Relaxed structures: R-3m SrSn2As2(0001) on P63/mmc Mg(0001)

7 cells of SrSn2As2(0001) on 13 of Mg(0001), with [1-540] along [7-5-20]; the film is strained by +1.2% and +1.2% in the plane and −1.2% along its normal. The learned potential PET-MAD placed the film on the substrate, for up to three pairs of terminations. DFT then relaxed up to 6 Å on each side of the interface, with the rest of the substrate held and the rest of the film rigid, and the same atoms of each slab alone.

The interface (28 As, 65 Mg, 28 Sn and 14 Sr atoms), relaxed in r2SCAN+rVV10:
135
Lattice="-3.1418 10.8834 0 -7.8544 -8.1625 0 0 0 43.2" pbc="T T F"
Mg -7.854 -4.534 7.368
Mg -4.713 -4.534 7.368
Mg -9.425 -1.814 7.368
Mg -6.283 -1.814 7.368
Mg -3.142 -1.814 7.368
Mg -7.854 0.907 7.368
Mg -4.713 0.907 7.368
Mg -1.571 0.907 7.368
Mg -9.425 3.628 7.368
Mg -6.283 3.628 7.368
Mg -3.142 3.628 7.368
Mg -4.713 6.349 7.368
Mg -3.142 9.07 7.368
Mg -7.853 -6.35 9.985
Mg -6.282 -3.629 9.985
Mg -7.853 -0.908 9.985
Mg -4.711 -0.908 9.985
Mg -1.57 -0.908 9.985
Mg -9.424 1.813 9.985
Mg -6.282 1.813 9.985
Mg -3.14 1.813 9.985
Mg -7.853 4.534 9.985
Mg -4.711 4.534 9.985
Mg -1.57 4.534 9.985
Mg -6.282 7.254 9.985
Mg -3.14 7.254 9.985
Mg -7.854 -4.535 12.582
Mg -4.713 -4.535 12.582
Mg -9.425 -1.814 12.582
Mg -6.284 -1.814 12.582
Mg -3.142 -1.814 12.582
Mg -7.854 0.907 12.582
Mg -4.713 0.907 12.582
Mg -1.571 0.907 12.582
Mg -9.425 3.628 12.582
Mg -6.284 3.628 12.582
Mg -3.142 3.628 12.582
Mg -4.713 6.349 12.582
Mg -3.142 9.069 12.582
Mg -7.859 -0.905 15.141
Mg -9.424 1.817 15.141
Mg -6.29 1.813 15.14
Mg -7.856 -6.348 15.182
Mg -6.282 -3.633 15.189
Mg -4.719 -0.929 15.176
Mg -1.588 -0.915 15.189
Mg -3.152 1.807 15.178
Mg -7.845 4.548 15.169
Mg -4.724 4.547 15.179
Mg -1.576 4.539 15.18
Mg -6.294 7.255 15.198
Mg -3.164 7.262 15.173
Mg -9.434 -1.805 17.732
Mg -6.313 -1.818 17.749
Mg -7.852 0.905 17.701
Mg -4.719 0.894 17.725
Mg -9.393 3.619 17.723
Mg -6.257 3.607 17.738
Mg -7.86 -4.542 17.792
Mg -4.693 -4.548 17.835
Mg -3.135 -1.82 17.844
Mg -1.566 0.903 17.787
Mg -3.137 3.617 17.775
Mg -4.695 6.341 17.841
Mg -3.124 9.077 17.756
Sn -7.223 -6.582 20.503
Sn -5.418 -2.677 20.519
Sn -3.659 1.187 20.518
Sn -6.131 4.699 20.538
Sn -1.843 5.098 20.491
Sn -4.307 8.568 20.522
Sn -7.898 0.81 20.621
As -1.63 2.622 21.808
As -4.11 6.106 21.846
As -5.234 -5.122 21.855
As -7.67 -1.649 21.895
As -3.393 -1.264 21.855
As -10.148 1.841 21.902
As -5.899 2.244 21.923
Sr -7.468 -4.107 23.837
Sr -9.932 -0.622 23.844
Sr -1.395 0.165 23.839
Sr -3.872 3.661 23.84
Sr -6.339 7.162 23.841
Sr -5.656 -0.225 23.853
Sr -8.139 3.284 23.853
As -7.236 -6.57 25.789
As -5.441 -2.683 25.789
As -7.909 0.815 25.789
As -3.646 1.204 25.789
As -6.114 4.702 25.789
As -1.85 5.091 25.789
As -4.319 8.589 25.789
Sn -5.217 -5.145 27.125
Sn -7.685 -1.647 27.125
Sn -3.421 -1.259 27.125
Sn -10.154 1.851 27.125
Sn -5.89 2.24 27.125
Sn -1.626 2.628 27.125
Sn -4.095 6.127 27.125
Sn -7.461 -4.109 29.334
Sn -9.93 -0.611 29.334
Sn -5.666 -0.222 29.334
Sn -1.402 0.167 29.334
Sn -8.134 3.276 29.334
Sn -3.87 3.665 29.334
Sn -6.339 7.163 29.334
As -7.236 -6.571 30.671
As -5.44 -2.684 30.671
As -7.909 0.815 30.671
As -3.645 1.203 30.671
As -6.114 4.702 30.671
As -1.85 5.09 30.671
As -4.318 8.588 30.671
Sr -5.22 -5.144 32.619
Sr -7.688 -1.645 32.619
Sr -3.425 -1.256 32.619
Sr -10.157 1.853 32.619
Sr -5.893 2.242 32.619
Sr -1.629 2.63 32.619
Sr -4.098 6.129 32.619
As -7.464 -4.106 34.531
As -9.933 -0.608 34.531
As -5.669 -0.219 34.531
As -1.405 0.17 34.531
As -8.137 3.279 34.531
As -3.874 3.668 34.531
As -6.342 7.166 34.531
Sn -7.239 -6.57 35.899
Sn -5.444 -2.683 35.899
Sn -7.912 0.815 35.899
Sn -3.648 1.204 35.899
Sn -6.117 4.702 35.899
Sn -1.853 5.091 35.899
Sn -4.322 8.589 35.899

The strained slab of R-3m SrSn2As2(0001) alone (28 As, 28 Sn and 14 Sr atoms), relaxed in r2SCAN+rVV10:
70
Lattice="-3.1418 10.8834 0 -7.8544 -8.1625 0 0 0 28.8" pbc="T T F"
Sn -7.237 -6.578 6.675
Sn -5.441 -2.691 6.675
Sn -7.91 0.807 6.675
Sn -3.646 1.196 6.675
Sn -6.114 4.694 6.675
Sn -1.851 5.082 6.675
Sn -4.319 8.581 6.675
As -5.215 -5.154 8.055
As -7.684 -1.655 8.055
As -3.42 -1.267 8.055
As -10.152 1.843 8.055
As -5.889 2.231 8.055
As -1.625 2.62 8.055
As -4.093 6.119 8.055
Sr -7.459 -4.116 9.998
Sr -9.927 -0.617 9.998
Sr -5.663 -0.229 9.998
Sr -1.399 0.16 9.998
Sr -8.132 3.27 9.998
Sr -3.868 3.658 9.998
Sr -6.337 7.156 9.998
As -7.234 -6.576 11.958
As -5.439 -2.689 11.958
As -7.908 0.809 11.958
As -3.644 1.198 11.958
As -6.112 4.696 11.958
As -1.849 5.085 11.958
As -4.317 8.583 11.958
Sn -5.215 -5.151 13.294
Sn -7.684 -1.653 13.294
Sn -3.42 -1.264 13.294
Sn -10.152 1.845 13.294
Sn -5.888 2.234 13.294
Sn -1.624 2.623 13.294
Sn -4.093 6.121 13.294
Sn -7.459 -4.115 15.503
Sn -9.928 -0.617 15.503
Sn -5.664 -0.228 15.503
Sn -1.4 0.161 15.503
Sn -8.133 3.27 15.503
Sn -3.869 3.659 15.503
Sn -6.337 7.157 15.503
As -7.234 -6.576 16.84
As -5.439 -2.69 16.84
As -7.907 0.809 16.84
As -3.643 1.197 16.84
As -6.112 4.696 16.84
As -1.848 5.084 16.84
As -4.316 8.583 16.84
Sr -5.218 -5.149 18.788
Sr -7.687 -1.651 18.788
Sr -3.423 -1.262 18.788
Sr -10.155 1.847 18.788
Sr -5.891 2.236 18.788
Sr -1.628 2.624 18.788
Sr -4.096 6.123 18.788
As -7.463 -4.112 20.7
As -9.931 -0.614 20.7
As -5.667 -0.225 20.7
As -1.403 0.164 20.7
As -8.136 3.273 20.7
As -3.872 3.662 20.7
As -6.34 7.16 20.7
Sn -7.237 -6.576 22.068
Sn -5.442 -2.689 22.068
Sn -7.91 0.809 22.068
Sn -3.646 1.198 22.068
Sn -6.115 4.696 22.068
Sn -1.851 5.085 22.068
Sn -4.32 8.583 22.068
